Relaxed surfaces of B6As (R-3m)

Miller indices refer to the conventional cell with roughly a = 6.1 Å, c = 11.9 Å. A slab's termination, or an adsorbate's site, needn't be the most stable one. Unless it was free, the lattice is the bulk crystal's, which may come from another functional.

A (01-12) slab (6 As and 36 B atoms), relaxed in r2SCAN:
42
Lattice="5.3158 0 0 0 6.132 0 0 0 24.6273" pbc="T T F"
B 0.151 0 7.073
B 1.522 0.792 7.205
B 1.522 5.339 7.205
As 4.292 3.066 7.282
B 0.071 1.465 7.943
B 0.071 4.667 7.943
B 2.674 0 8.307
B 4.4 0 8.455
B 1.662 1.436 8.776
B 1.662 4.696 8.776
As 2.731 3.066 9.114
B 0.185 0.956 9.683
B 0.185 5.176 9.683
B 1.67 0 9.786
B 3.608 3.066 10.898
B 5.1 2.117 10.969
B 5.1 4.015 10.969
As 2.644 0 11.521
B 3.636 1.684 11.937
B 3.636 4.448 11.937
B 0.882 3.066 12.196
B 2.633 3.066 12.431
B 5.196 1.684 12.69
B 5.196 4.448 12.69
As 0.871 0 13.107
B 3.731 2.117 13.658
B 5.224 3.066 13.729
B 3.731 4.015 13.658
B 1.845 0 14.841
B 3.33 0.956 14.944
B 3.33 5.176 14.944
As 0.784 3.066 15.513
B 1.854 1.436 15.851
B 1.854 4.696 15.851
B 4.432 0 16.172
B 0.841 0 16.321
B 3.444 1.465 16.684
B 3.444 4.667 16.684
As 4.539 3.066 17.346
B 1.993 0.792 17.423
B 1.993 5.339 17.423
B 3.365 0 17.554

A (01-12) slab with O added as an adsorbate (12 As, 72 B and 1 O atoms), relaxed in r2SCAN with the first 42 atoms held:
85
Lattice="5.3158 6.132 0 -5.3158 6.132 0 0 0 24.6273" pbc="T T F"
B -5.165 6.132 5.823
B 0.151 6.132 5.823
As -1.023 3.066 6.032
B -3.793 5.339 5.955
B 1.522 5.339 5.955
B -3.793 6.924 5.955
B 1.522 6.924 5.955
As -1.023 9.198 6.032
B 0.071 1.465 6.693
B 0.071 4.667 6.693
B 0.071 7.597 6.693
B 0.071 10.799 6.693
B -2.642 6.132 7.057
B 2.674 6.132 7.057
B -0.916 6.132 7.205
B 4.4 6.132 7.205
B -3.654 4.696 7.526
B 1.662 4.696 7.526
B -3.654 7.568 7.526
B 1.662 7.568 7.526
As -2.585 3.066 7.864
As -2.585 9.198 7.864
B 0.185 0.956 8.433
B 0.185 5.176 8.433
B 0.185 7.088 8.433
B 0.185 11.308 8.433
B -3.645 6.132 8.536
B 1.67 6.132 8.536
B -1.708 3.066 9.648
B -1.708 9.198 9.648
B -0.216 2.117 9.719
B -0.216 4.015 9.719
B -0.216 8.249 9.719
B -0.216 10.147 9.719
As -2.671 6.132 10.271
As 2.644 6.132 10.271
B -1.68 4.448 10.687
B 3.636 4.448 10.687
B -1.68 7.816 10.687
B 3.636 7.816 10.687
B 0.882 3.066 10.946
B 0.882 9.198 10.946
B 2.634 3.064 11.18
B 2.634 9.2 11.18
B -0.122 1.685 11.444
B -0.117 4.449 11.439
B -0.117 7.815 11.439
B -0.122 10.58 11.444
As 0.883 6.132 11.846
As -4.442 6.132 11.857
B -1.588 2.129 12.415
B -1.581 4.018 12.407
B -1.581 8.246 12.407
B -1.588 10.135 12.415
B -0.091 3.069 12.479
B -0.091 9.196 12.479
B -3.459 6.133 13.586
B 1.854 6.133 13.576
B 3.315 5.138 13.719
B -1.977 5.175 13.692
B -1.978 7.091 13.692
B 3.315 7.128 13.719
As 0.782 3.066 14.267
As 0.782 9.2 14.267
B -3.452 4.696 14.601
B -3.452 7.57 14.601
B 1.816 4.709 14.651
B 1.817 7.558 14.651
B -0.874 6.133 14.909
B 0.851 6.133 14.941
B 4.449 6.133 14.861
B -4.457 6.133 15.058
B -1.861 4.668 15.431
B -1.861 7.599 15.431
B 3.413 4.62 15.49
B 3.414 7.647 15.489
As -0.758 3.078 16.117
B 3.401 6.134 16.131
As -0.759 9.189 16.117
B -3.309 5.342 16.172
B -3.309 6.925 16.172
B 1.936 5.327 16.28
B -1.932 6.133 16.296
B 1.936 6.941 16.28
O 1.363 6.135 17.393

A (01-12) slab with O added as an adsorbate (12 As, 72 B and 1 O atoms), relaxed in r2SCAN with the first 42 atoms held:
85
Lattice="5.3158 6.132 0 -5.3158 6.132 0 0 0 24.6273" pbc="T T F"
B -5.165 6.132 5.823
B 0.151 6.132 5.823
As -1.023 3.066 6.032
B -3.793 5.339 5.955
B 1.522 5.339 5.955
B -3.793 6.924 5.955
B 1.522 6.924 5.955
As -1.023 9.198 6.032
B 0.071 1.465 6.693
B 0.071 4.667 6.693
B 0.071 7.597 6.693
B 0.071 10.799 6.693
B -2.642 6.132 7.057
B 2.674 6.132 7.057
B -0.916 6.132 7.205
B 4.4 6.132 7.205
B -3.654 4.696 7.526
B 1.662 4.696 7.526
B -3.654 7.568 7.526
B 1.662 7.568 7.526
As -2.585 3.066 7.864
As -2.585 9.198 7.864
B 0.185 0.956 8.433
B 0.185 5.176 8.433
B 0.185 7.088 8.433
B 0.185 11.308 8.433
B -3.645 6.132 8.536
B 1.67 6.132 8.536
B -1.708 3.066 9.648
B -1.708 9.198 9.648
B -0.216 2.117 9.719
B -0.216 4.015 9.719
B -0.216 8.249 9.719
B -0.216 10.147 9.719
As -2.671 6.132 10.271
As 2.644 6.132 10.271
B -1.68 4.448 10.687
B 3.636 4.448 10.687
B -1.68 7.816 10.687
B 3.636 7.816 10.687
B 0.882 3.066 10.946
B 0.882 9.198 10.946
B 2.634 3.066 11.182
B 2.634 9.199 11.181
B -0.122 1.685 11.44
B -0.12 4.445 11.439
B -0.12 7.814 11.442
B -0.12 10.583 11.437
As -4.44 6.137 11.841
As 0.87 6.125 11.865
B -1.59 2.116 12.406
B -1.578 4.019 12.41
B -1.579 8.257 12.417
B -1.585 10.147 12.408
B -0.091 3.065 12.484
B -0.096 9.202 12.471
B -3.458 6.143 13.561
B 1.826 6.105 13.615
B -1.973 5.175 13.703
B 3.327 5.165 13.7
B -1.976 7.122 13.709
B 3.31 7.08 13.684
As 0.826 9.201 14.224
As 0.78 3.054 14.279
B -3.45 4.726 14.542
B 1.871 4.668 14.639
B -3.483 7.537 14.604
B 1.851 7.552 14.608
B 4.416 6.141 14.867
B -4.513 6.13 14.987
B -0.922 6.09 14.99
B 0.829 6.11 15.119
B -1.913 4.616 15.427
B 3.446 7.592 15.416
B 3.502 4.689 15.456
B -2.029 7.371 15.501
As -0.797 3.045 16.1
B -3.645 5.121 16.237
B 2.024 5.335 16.2
B -3.422 6.851 16.164
B 2.005 6.921 16.182
As -0.5 9.39 16.233
B 3.389 6.146 16.298
B -2.086 6.014 16.356
O 0.866 10.438 17.037

A (01-12) slab with O added as an adsorbate (12 As, 72 B and 1 O atoms), relaxed in r2SCAN with the first 42 atoms held:
85
Lattice="5.3158 6.132 0 -5.3158 6.132 0 0 0 24.6273" pbc="T T F"
B -5.165 6.132 5.823
B 0.151 6.132 5.823
As -1.023 3.066 6.032
B -3.793 5.339 5.955
B 1.522 5.339 5.955
B -3.793 6.924 5.955
B 1.522 6.924 5.955
As -1.023 9.198 6.032
B 0.071 1.465 6.693
B 0.071 4.667 6.693
B 0.071 7.597 6.693
B 0.071 10.799 6.693
B -2.642 6.132 7.057
B 2.674 6.132 7.057
B -0.916 6.132 7.205
B 4.4 6.132 7.205
B -3.654 4.696 7.526
B 1.662 4.696 7.526
B -3.654 7.568 7.526
B 1.662 7.568 7.526
As -2.585 3.066 7.864
As -2.585 9.198 7.864
B 0.185 0.956 8.433
B 0.185 5.176 8.433
B 0.185 7.088 8.433
B 0.185 11.308 8.433
B -3.645 6.132 8.536
B 1.67 6.132 8.536
B -1.708 3.066 9.648
B -1.708 9.198 9.648
B -0.216 2.117 9.719
B -0.216 4.015 9.719
B -0.216 8.249 9.719
B -0.216 10.147 9.719
As -2.671 6.132 10.271
As 2.644 6.132 10.271
B -1.68 4.448 10.687
B 3.636 4.448 10.687
B -1.68 7.816 10.687
B 3.636 7.816 10.687
B 0.882 3.066 10.946
B 0.882 9.198 10.946
B 2.634 3.067 11.181
B 2.634 9.197 11.181
B -0.119 1.683 11.438
B -0.12 4.449 11.439
B -0.121 7.815 11.439
B -0.119 10.581 11.439
As -4.445 6.132 11.859
As 0.874 6.132 11.856
B -1.582 2.116 12.407
B -1.587 4.013 12.407
B -1.587 8.251 12.407
B -1.582 10.148 12.407
B -0.093 3.067 12.476
B -0.093 9.197 12.477
B -3.492 6.132 13.614
B 1.855 6.132 13.588
B -1.984 5.146 13.711
B 3.339 5.176 13.696
B -1.984 7.119 13.71
B 3.339 7.088 13.696
As 0.775 3.078 14.264
As 0.776 9.187 14.265
B -3.468 4.678 14.6
B 1.861 4.699 14.599
B -3.468 7.587 14.6
B 1.861 7.566 14.599
B -0.863 6.133 14.912
B 4.44 6.132 14.934
B -4.46 6.132 15.079
B 0.854 6.133 15.061
B -1.871 4.678 15.418
B 3.447 4.665 15.436
B -1.871 7.587 15.415
B 3.447 7.599 15.436
As -0.781 3.075 16.103
As -0.783 9.189 16.103
B -3.32 5.319 16.183
B 1.995 5.34 16.171
B -3.321 6.947 16.182
B 1.995 6.925 16.171
B -1.913 6.133 16.316
B 3.366 6.132 16.305
O -2.995 6.136 17.498

A (01-12) slab with O added as an adsorbate (12 As, 72 B and 1 O atoms), relaxed in r2SCAN with the first 42 atoms held:
85
Lattice="5.3158 6.132 0 -5.3158 6.132 0 0 0 24.6273" pbc="T T F"
B -5.165 6.132 5.823
B 0.151 6.132 5.823
As -1.023 3.066 6.032
B -3.793 5.339 5.955
B 1.522 5.339 5.955
B -3.793 6.924 5.955
B 1.522 6.924 5.955
As -1.023 9.198 6.032
B 0.071 1.465 6.693
B 0.071 4.667 6.693
B 0.071 7.597 6.693
B 0.071 10.799 6.693
B -2.642 6.132 7.057
B 2.674 6.132 7.057
B -0.916 6.132 7.205
B 4.4 6.132 7.205
B -3.654 4.696 7.526
B 1.662 4.696 7.526
B -3.654 7.568 7.526
B 1.662 7.568 7.526
As -2.585 3.066 7.864
As -2.585 9.198 7.864
B 0.185 0.956 8.433
B 0.185 5.176 8.433
B 0.185 7.088 8.433
B 0.185 11.308 8.433
B -3.645 6.132 8.536
B 1.67 6.132 8.536
B -1.708 3.066 9.648
B -1.708 9.198 9.648
B -0.216 2.117 9.719
B -0.216 4.015 9.719
B -0.216 8.249 9.719
B -0.216 10.147 9.719
As -2.671 6.132 10.271
As 2.644 6.132 10.271
B -1.68 4.448 10.687
B 3.636 4.448 10.687
B -1.68 7.816 10.687
B 3.636 7.816 10.687
B 0.882 3.066 10.946
B 0.882 9.198 10.946
B 2.634 3.066 11.182
B 2.634 9.198 11.182
B -0.121 1.684 11.437
B -0.119 4.448 11.441
B -0.119 7.816 11.441
B -0.121 10.58 11.437
As -4.449 6.132 11.845
As 0.874 6.132 11.857
B -1.582 2.116 12.41
B -1.582 4.012 12.409
B -1.582 8.252 12.409
B -1.582 10.148 12.41
B -0.09 3.063 12.479
B -0.089 9.201 12.479
B -3.481 6.132 13.57
B 1.842 6.132 13.597
B -1.992 5.166 13.702
B 3.333 5.172 13.704
B -1.992 7.098 13.702
B 3.333 7.092 13.704
As 0.779 3.058 14.271
As 0.779 9.206 14.272
B -3.454 4.712 14.593
B 1.85 4.694 14.606
B -3.454 7.552 14.593
B 1.85 7.57 14.606
B -0.911 6.131 14.899
B 4.434 6.132 14.956
B -4.43 6.132 15.088
B 0.828 6.132 15.077
B -1.883 4.659 15.426
B 3.437 4.668 15.446
B -1.884 7.605 15.426
B 3.437 7.596 15.446
As -0.784 3.069 16.109
As -0.785 9.195 16.109
B -3.288 5.314 16.182
B 1.977 5.338 16.175
B 1.977 6.926 16.175
B -3.289 6.951 16.181
B 3.352 6.132 16.323
B -1.748 6.132 16.583
O -0.968 6.135 17.648

A (01-12) slab (12 As and 72 B atoms), relaxed in r2SCAN with the first 42 atoms held:
84
Lattice="5.3158 6.132 0 -5.3158 6.132 0 0 0 24.6273" pbc="T T F"
B -5.165 6.132 5.823
B 0.151 6.132 5.823
As -1.023 3.066 6.032
B -3.793 5.339 5.955
B 1.522 5.339 5.955
B -3.793 6.924 5.955
B 1.522 6.924 5.955
As -1.023 9.198 6.032
B 0.071 1.465 6.693
B 0.071 4.667 6.693
B 0.071 7.597 6.693
B 0.071 10.799 6.693
B -2.642 6.132 7.057
B 2.674 6.132 7.057
B -0.916 6.132 7.205
B 4.4 6.132 7.205
B -3.654 4.696 7.526
B 1.662 4.696 7.526
B -3.654 7.568 7.526
B 1.662 7.568 7.526
As -2.585 3.066 7.864
As -2.585 9.198 7.864
B 0.185 0.956 8.433
B 0.185 5.176 8.433
B 0.185 7.088 8.433
B 0.185 11.308 8.433
B -3.645 6.132 8.536
B 1.67 6.132 8.536
B -1.708 3.066 9.648
B -1.708 9.198 9.648
B -0.216 2.117 9.719
B -0.216 4.015 9.719
B -0.216 8.249 9.719
B -0.216 10.147 9.719
As -2.671 6.132 10.271
As 2.644 6.132 10.271
B -1.68 4.448 10.687
B 3.636 4.448 10.687
B -1.68 7.816 10.687
B 3.636 7.816 10.687
B 0.882 3.066 10.946
B 0.882 9.198 10.946
B 2.633 3.066 11.181
B 2.633 9.198 11.181
B -0.12 1.684 11.44
B -0.12 4.448 11.44
B -0.12 7.816 11.44
B -0.12 10.58 11.44
As -4.444 6.132 11.856
As 0.872 6.132 11.856
B -1.585 2.117 12.408
B -1.584 4.015 12.408
B -1.584 8.249 12.408
B -1.585 10.147 12.408
B -0.093 3.066 12.479
B -0.093 9.198 12.479
B -3.471 6.132 13.592
B 1.844 6.132 13.592
B -1.985 5.175 13.695
B 3.33 5.176 13.694
B -1.985 7.088 13.694
B 3.33 7.088 13.694
As 0.782 3.067 14.264
As 0.782 9.198 14.264
B -3.462 4.696 14.602
B 1.853 4.697 14.602
B -3.462 7.567 14.602
B 1.853 7.567 14.602
B -0.884 6.132 14.922
B 4.431 6.132 14.922
B -4.475 6.133 15.071
B 0.841 6.132 15.071
B -1.871 4.667 15.433
B 3.444 4.668 15.433
B -1.872 7.597 15.433
B 3.444 7.597 15.432
As -0.777 3.065 16.095
As -0.777 9.199 16.095
B -3.323 5.339 16.173
B 1.994 5.34 16.173
B -3.322 6.924 16.173
B 1.993 6.925 16.173
B -1.95 6.132 16.304
B 3.365 6.132 16.304

A (01-12) slab with S added as an adsorbate (12 As, 72 B and 1 S atoms), relaxed in r2SCAN with the first 42 atoms held:
85
Lattice="5.3158 6.132 0 -5.3158 6.132 0 0 0 24.6273" pbc="T T F"
B -5.165 6.132 5.823
B 0.151 6.132 5.823
As -1.023 3.066 6.032
B -3.793 5.339 5.955
B 1.522 5.339 5.955
B -3.793 6.924 5.955
B 1.522 6.924 5.955
As -1.023 9.198 6.032
B 0.071 1.465 6.693
B 0.071 4.667 6.693
B 0.071 7.597 6.693
B 0.071 10.799 6.693
B -2.642 6.132 7.057
B 2.674 6.132 7.057
B -0.916 6.132 7.205
B 4.4 6.132 7.205
B -3.654 4.696 7.526
B 1.662 4.696 7.526
B -3.654 7.568 7.526
B 1.662 7.568 7.526
As -2.585 3.066 7.864
As -2.585 9.198 7.864
B 0.185 0.956 8.433
B 0.185 5.176 8.433
B 0.185 7.088 8.433
B 0.185 11.308 8.433
B -3.645 6.132 8.536
B 1.67 6.132 8.536
B -1.708 3.066 9.648
B -1.708 9.198 9.648
B -0.216 2.117 9.719
B -0.216 4.015 9.719
B -0.216 8.249 9.719
B -0.216 10.147 9.719
As -2.671 6.132 10.271
As 2.644 6.132 10.271
B -1.68 4.448 10.687
B 3.636 4.448 10.687
B -1.68 7.816 10.687
B 3.636 7.816 10.687
B 0.882 3.066 10.946
B 0.882 9.198 10.946
B 2.635 3.067 11.182
B 2.634 9.197 11.183
B -0.122 1.679 11.434
B -0.117 4.457 11.434
B -0.12 7.816 11.441
B -0.12 10.575 11.442
As -4.449 6.127 11.857
As 0.881 6.142 11.861
B -1.581 2.119 12.422
B -1.587 4.016 12.405
B -1.587 8.249 12.408
B -1.576 10.153 12.415
B -0.096 3.067 12.451
B -0.087 9.192 12.49
B -3.496 6.118 13.603
B 1.856 6.15 13.601
B -2.001 5.179 13.684
B 3.341 5.175 13.709
B -1.998 7.083 13.69
B 3.344 7.11 13.734
As 0.858 3.068 14.165
As 0.778 9.171 14.296
B -3.478 4.686 14.617
B 1.868 4.717 14.566
B -3.466 7.55 14.606
B 1.857 7.533 14.671
B -0.892 6.139 14.899
B 4.39 6.084 14.992
B -4.498 6.115 15.105
B 0.832 6.113 15.064
B 3.405 4.636 15.435
B -1.883 4.714 15.414
B -1.868 7.592 15.428
B 3.379 7.437 15.542
As -0.752 3.118 15.92
As -0.805 9.189 16.112
B 1.807 5.132 16.241
B -3.318 5.339 16.192
B -3.318 6.926 16.177
B -1.942 6.136 16.313
B 1.922 6.865 16.264
B 3.302 6.027 16.441
S 0.819 3.919 17.406

A (01-12) slab with S added as an adsorbate (12 As, 72 B and 1 S atoms), relaxed in r2SCAN with the first 42 atoms held:
85
Lattice="5.3158 6.132 0 -5.3158 6.132 0 0 0 24.6273" pbc="T T F"
B -5.165 6.132 5.823
B 0.151 6.132 5.823
As -1.023 3.066 6.032
B -3.793 5.339 5.955
B 1.522 5.339 5.955
B -3.793 6.924 5.955
B 1.522 6.924 5.955
As -1.023 9.198 6.032
B 0.071 1.465 6.693
B 0.071 4.667 6.693
B 0.071 7.597 6.693
B 0.071 10.799 6.693
B -2.642 6.132 7.057
B 2.674 6.132 7.057
B -0.916 6.132 7.205
B 4.4 6.132 7.205
B -3.654 4.696 7.526
B 1.662 4.696 7.526
B -3.654 7.568 7.526
B 1.662 7.568 7.526
As -2.585 3.066 7.864
As -2.585 9.198 7.864
B 0.185 0.956 8.433
B 0.185 5.176 8.433
B 0.185 7.088 8.433
B 0.185 11.308 8.433
B -3.645 6.132 8.536
B 1.67 6.132 8.536
B -1.708 3.066 9.648
B -1.708 9.198 9.648
B -0.216 2.117 9.719
B -0.216 4.015 9.719
B -0.216 8.249 9.719
B -0.216 10.147 9.719
As -2.671 6.132 10.271
As 2.644 6.132 10.271
B -1.68 4.448 10.687
B 3.636 4.448 10.687
B -1.68 7.816 10.687
B 3.636 7.816 10.687
B 0.882 3.066 10.946
B 0.882 9.198 10.946
B 2.633 3.067 11.18
B 2.633 9.197 11.18
B -0.12 1.683 11.439
B -0.121 4.448 11.44
B -0.121 7.816 11.44
B -0.12 10.581 11.439
As -4.446 6.132 11.857
As 0.872 6.132 11.855
B -1.583 2.116 12.408
B -1.587 4.014 12.406
B -1.587 8.25 12.406
B -1.583 10.147 12.408
B -0.094 3.066 12.478
B -0.094 9.198 12.478
B -3.488 6.132 13.609
B 1.85 6.132 13.589
B -1.988 5.151 13.702
B 3.335 5.176 13.696
B -1.988 7.112 13.702
B 3.335 7.088 13.696
As 0.777 3.071 14.268
As 0.777 9.193 14.268
B -3.467 4.689 14.609
B 1.856 4.697 14.6
B -3.467 7.575 14.609
B 1.856 7.566 14.6
B -0.879 6.132 14.915
B 4.438 6.132 14.934
B -4.462 6.132 15.073
B 0.845 6.132 15.063
B -1.871 4.679 15.407
B 3.444 4.665 15.435
B -1.871 7.585 15.407
B 3.444 7.598 15.435
As -0.79 3.079 16.099
As -0.791 9.185 16.099
B -3.333 5.302 16.199
B 1.992 5.34 16.171
B 1.992 6.924 16.171
B -3.333 6.961 16.199
B -1.897 6.132 16.341
B 3.363 6.132 16.307
S -3.034 6.132 17.912

A (01-12) slab (12 As and 72 B atoms), relaxed in HSE06+D4 with the first 42 atoms held:
84
Lattice="5.3158 6.132 0 -5.3158 6.132 0 0 0 24.6273" pbc="T T F"
B -5.165 6.132 5.823
B 0.151 6.132 5.823
As -1.023 3.066 6.032
B -3.793 5.339 5.955
B 1.522 5.339 5.955
B -3.793 6.924 5.955
B 1.522 6.924 5.955
As -1.023 9.198 6.032
B 0.071 1.465 6.693
B 0.071 4.667 6.693
B 0.071 7.597 6.693
B 0.071 10.799 6.693
B -2.642 6.132 7.057
B 2.674 6.132 7.057
B -0.916 6.132 7.205
B 4.4 6.132 7.205
B -3.654 4.696 7.526
B 1.662 4.696 7.526
B -3.654 7.568 7.526
B 1.662 7.568 7.526
As -2.585 3.066 7.864
As -2.585 9.198 7.864
B 0.185 0.956 8.433
B 0.185 5.176 8.433
B 0.185 7.088 8.433
B 0.185 11.308 8.433
B -3.645 6.132 8.536
B 1.67 6.132 8.536
B -1.708 3.066 9.648
B -1.708 9.198 9.648
B -0.216 2.117 9.719
B -0.216 4.015 9.719
B -0.216 8.249 9.719
B -0.216 10.147 9.719
As -2.671 6.132 10.271
As 2.644 6.132 10.271
B -1.68 4.448 10.687
B 3.636 4.448 10.687
B -1.68 7.816 10.687
B 3.636 7.816 10.687
B 0.882 3.066 10.946
B 0.882 9.198 10.946
B 2.636 3.066 11.176
B 2.636 9.198 11.176
B -0.121 1.685 11.429
B -0.121 4.447 11.429
B -0.121 7.817 11.429
B -0.121 10.579 11.429
As -4.449 6.132 11.833
As 0.866 6.132 11.833
B -1.582 2.121 12.391
B -1.582 4.011 12.391
B -1.582 8.253 12.391
B -1.582 10.143 12.391
B -0.093 3.066 12.459
B -0.093 9.198 12.459
B -3.465 6.132 13.55
B 1.851 6.132 13.55
B -1.98 5.18 13.653
B 3.336 5.18 13.653
B -1.98 7.084 13.653
B 3.336 7.084 13.653
As 0.795 3.066 14.222
As 0.795 9.198 14.222
B -3.454 4.699 14.551
B 1.862 4.699 14.551
B -3.454 7.565 14.551
B 1.862 7.565 14.551
B -0.88 6.132 14.866
B 4.436 6.132 14.866
B -4.466 6.132 15.018
B 0.849 6.132 15.018
B -1.864 4.669 15.376
B 3.452 4.669 15.376
B -1.864 7.595 15.376
B 3.452 7.595 15.376
As -0.775 3.066 16.033
As -0.775 9.198 16.033
B -3.312 5.344 16.116
B 2.004 5.344 16.116
B -3.312 6.92 16.116
B 2.004 6.92 16.116
B -1.945 6.132 16.248
B 3.37 6.132 16.248

A (01-12) slab with O added as an adsorbate (12 As, 72 B and 1 O atoms), relaxed in HSE06+D4 with the first 42 atoms held:
85
Lattice="5.3158 6.132 0 -5.3158 6.132 0 0 0 24.6273" pbc="T T F"
B -5.165 6.132 5.823
B 0.151 6.132 5.823
As -1.023 3.066 6.032
B -3.793 5.339 5.955
B 1.522 5.339 5.955
B -3.793 6.924 5.955
B 1.522 6.924 5.955
As -1.023 9.198 6.032
B 0.071 1.465 6.693
B 0.071 4.667 6.693
B 0.071 7.597 6.693
B 0.071 10.799 6.693
B -2.642 6.132 7.057
B 2.674 6.132 7.057
B -0.916 6.132 7.205
B 4.4 6.132 7.205
B -3.654 4.696 7.526
B 1.662 4.696 7.526
B -3.654 7.568 7.526
B 1.662 7.568 7.526
As -2.585 3.066 7.864
As -2.585 9.198 7.864
B 0.185 0.956 8.433
B 0.185 5.176 8.433
B 0.185 7.088 8.433
B 0.185 11.308 8.433
B -3.645 6.132 8.536
B 1.67 6.132 8.536
B -1.708 3.066 9.648
B -1.708 9.198 9.648
B -0.216 2.117 9.719
B -0.216 4.015 9.719
B -0.216 8.249 9.719
B -0.216 10.147 9.719
As -2.671 6.132 10.271
As 2.644 6.132 10.271
B -1.68 4.448 10.687
B 3.636 4.448 10.687
B -1.68 7.816 10.687
B 3.636 7.816 10.687
B 0.882 3.066 10.946
B 0.882 9.198 10.946
B 2.636 3.067 11.176
B 2.636 9.197 11.176
B -0.12 1.684 11.428
B -0.121 4.448 11.429
B -0.121 7.816 11.429
B -0.12 10.579 11.428
As -4.45 6.132 11.836
As 0.869 6.132 11.833
B -1.579 2.12 12.391
B -1.584 4.01 12.39
B -1.584 8.254 12.391
B -1.579 10.144 12.391
B -0.093 3.068 12.457
B -0.093 9.196 12.457
B 1.862 6.132 13.547
B -3.485 6.132 13.571
B -1.978 5.154 13.67
B 3.345 5.18 13.656
B -1.978 7.11 13.67
B 3.345 7.084 13.656
As 0.787 3.079 14.223
As 0.787 9.185 14.223
B -3.462 4.68 14.55
B -3.462 7.584 14.549
B 1.87 4.701 14.55
B 1.87 7.563 14.55
B -0.859 6.132 14.858
B 4.446 6.132 14.879
B -4.451 6.132 15.023
B 0.862 6.132 15.011
B -1.866 4.678 15.362
B 3.456 4.667 15.38
B -1.866 7.586 15.362
B 3.456 7.597 15.38
As -0.781 3.076 16.04
As -0.781 9.188 16.04
B -3.313 5.323 16.127
B 2.007 5.344 16.117
B -3.313 6.941 16.127
B 2.007 6.921 16.117
B -1.912 6.132 16.261
B 3.374 6.132 16.251
O -2.991 6.132 17.426

A (01-12) slab with O added as an adsorbate (12 As, 72 B and 1 O atoms), relaxed in HSE06+D4 with the first 42 atoms held:
85
Lattice="5.3158 6.132 0 -5.3158 6.132 0 0 0 24.6273" pbc="T T F"
B -5.165 6.132 5.823
B 0.151 6.132 5.823
As -1.023 3.066 6.032
B -3.793 5.339 5.955
B 1.522 5.339 5.955
B -3.793 6.924 5.955
B 1.522 6.924 5.955
As -1.023 9.198 6.032
B 0.071 1.465 6.693
B 0.071 4.667 6.693
B 0.071 7.597 6.693
B 0.071 10.799 6.693
B -2.642 6.132 7.057
B 2.674 6.132 7.057
B -0.916 6.132 7.205
B 4.4 6.132 7.205
B -3.654 4.696 7.526
B 1.662 4.696 7.526
B -3.654 7.568 7.526
B 1.662 7.568 7.526
As -2.585 3.066 7.864
As -2.585 9.198 7.864
B 0.185 0.956 8.433
B 0.185 5.176 8.433
B 0.185 7.088 8.433
B 0.185 11.308 8.433
B -3.645 6.132 8.536
B 1.67 6.132 8.536
B -1.708 3.066 9.648
B -1.708 9.198 9.648
B -0.216 2.117 9.719
B -0.216 4.015 9.719
B -0.216 8.249 9.719
B -0.216 10.147 9.719
As -2.671 6.132 10.271
As 2.644 6.132 10.271
B -1.68 4.448 10.687
B 3.636 4.448 10.687
B -1.68 7.816 10.687
B 3.636 7.816 10.687
B 0.882 3.066 10.946
B 0.882 9.198 10.946
B 2.637 3.065 11.176
B 2.636 9.198 11.177
B -0.121 1.682 11.426
B -0.121 4.45 11.432
B -0.121 7.82 11.429
B -0.123 10.578 11.43
As -4.447 6.127 11.817
As 0.864 6.14 11.841
B -1.584 2.12 12.391
B -1.578 4.003 12.401
B -1.576 8.249 12.394
B -1.59 10.144 12.389
B -0.098 3.063 12.451
B -0.092 9.199 12.465
B -3.452 6.119 13.517
B 3.311 5.188 13.641
B 1.829 6.161 13.574
B -1.972 5.148 13.674
B -1.967 7.083 13.663
B 3.329 7.096 13.658
As 0.845 3.062 14.173
As 0.788 9.211 14.239
B -3.444 7.536 14.487
B -3.483 4.732 14.557
B 1.856 4.716 14.556
B 1.878 7.595 14.59
B 4.417 6.121 14.81
B -4.51 6.139 14.932
B -0.922 6.177 14.942
B 0.834 6.156 15.069
B 3.45 4.673 15.357
B -1.916 7.65 15.372
B 3.51 7.57 15.396
B -2.036 4.908 15.452
As -0.801 9.219 16.036
B 2.015 5.348 16.126
B -3.421 5.425 16.111
B 2.036 6.925 16.145
As -0.488 2.864 16.159
B 3.395 6.117 16.24
B -3.644 7.149 16.176
B -2.089 6.255 16.306
O 0.855 1.834 16.962

A (01-12) slab with S added as an adsorbate (12 As, 72 B and 1 S atoms), relaxed in HSE06+D4 with the first 42 atoms held:
85
Lattice="5.3158 6.132 0 -5.3158 6.132 0 0 0 24.6273" pbc="T T F"
B -5.165 6.132 5.823
B 0.151 6.132 5.823
As -1.023 3.066 6.032
B -3.793 5.339 5.955
B 1.522 5.339 5.955
B -3.793 6.924 5.955
B 1.522 6.924 5.955
As -1.023 9.198 6.032
B 0.071 1.465 6.693
B 0.071 4.667 6.693
B 0.071 7.597 6.693
B 0.071 10.799 6.693
B -2.642 6.132 7.057
B 2.674 6.132 7.057
B -0.916 6.132 7.205
B 4.4 6.132 7.205
B -3.654 4.696 7.526
B 1.662 4.696 7.526
B -3.654 7.568 7.526
B 1.662 7.568 7.526
As -2.585 3.066 7.864
As -2.585 9.198 7.864
B 0.185 0.956 8.433
B 0.185 5.176 8.433
B 0.185 7.088 8.433
B 0.185 11.308 8.433
B -3.645 6.132 8.536
B 1.67 6.132 8.536
B -1.708 3.066 9.648
B -1.708 9.198 9.648
B -0.216 2.117 9.719
B -0.216 4.015 9.719
B -0.216 8.249 9.719
B -0.216 10.147 9.719
As -2.671 6.132 10.271
As 2.644 6.132 10.271
B -1.68 4.448 10.687
B 3.636 4.448 10.687
B -1.68 7.816 10.687
B 3.636 7.816 10.687
B 0.882 3.066 10.946
B 0.882 9.198 10.946
B 2.636 3.067 11.176
B 2.636 9.197 11.176
B -0.121 1.685 11.429
B -0.121 4.447 11.429
B -0.121 7.817 11.429
B -0.121 10.579 11.429
As -4.451 6.132 11.833
As 0.867 6.132 11.833
B -1.581 2.12 12.391
B -1.584 4.01 12.389
B -1.584 8.254 12.389
B -1.581 10.144 12.391
B -0.093 3.066 12.459
B -0.093 9.198 12.459
B 1.856 6.132 13.548
B -3.482 6.132 13.563
B -1.982 5.158 13.66
B 3.34 5.179 13.655
B -1.982 7.106 13.66
B 3.34 7.084 13.655
As 0.789 3.071 14.226
As 0.789 9.192 14.226
B -3.459 4.692 14.556
B 1.865 4.7 14.55
B -3.459 7.572 14.556
B 1.865 7.564 14.55
B -0.876 6.132 14.861
B 4.443 6.132 14.877
B -4.454 6.132 15.019
B 0.853 6.132 15.013
B -1.865 4.681 15.351
B 3.452 4.666 15.38
B -1.865 7.583 15.351
B 3.452 7.597 15.379
As -0.789 3.08 16.036
As -0.789 9.184 16.036
B -3.326 5.305 16.142
B 2.004 5.343 16.116
B 2.004 6.92 16.116
B -3.326 6.959 16.142
B -1.893 6.132 16.284
B 3.371 6.132 16.251
S -3.028 6.132 17.842
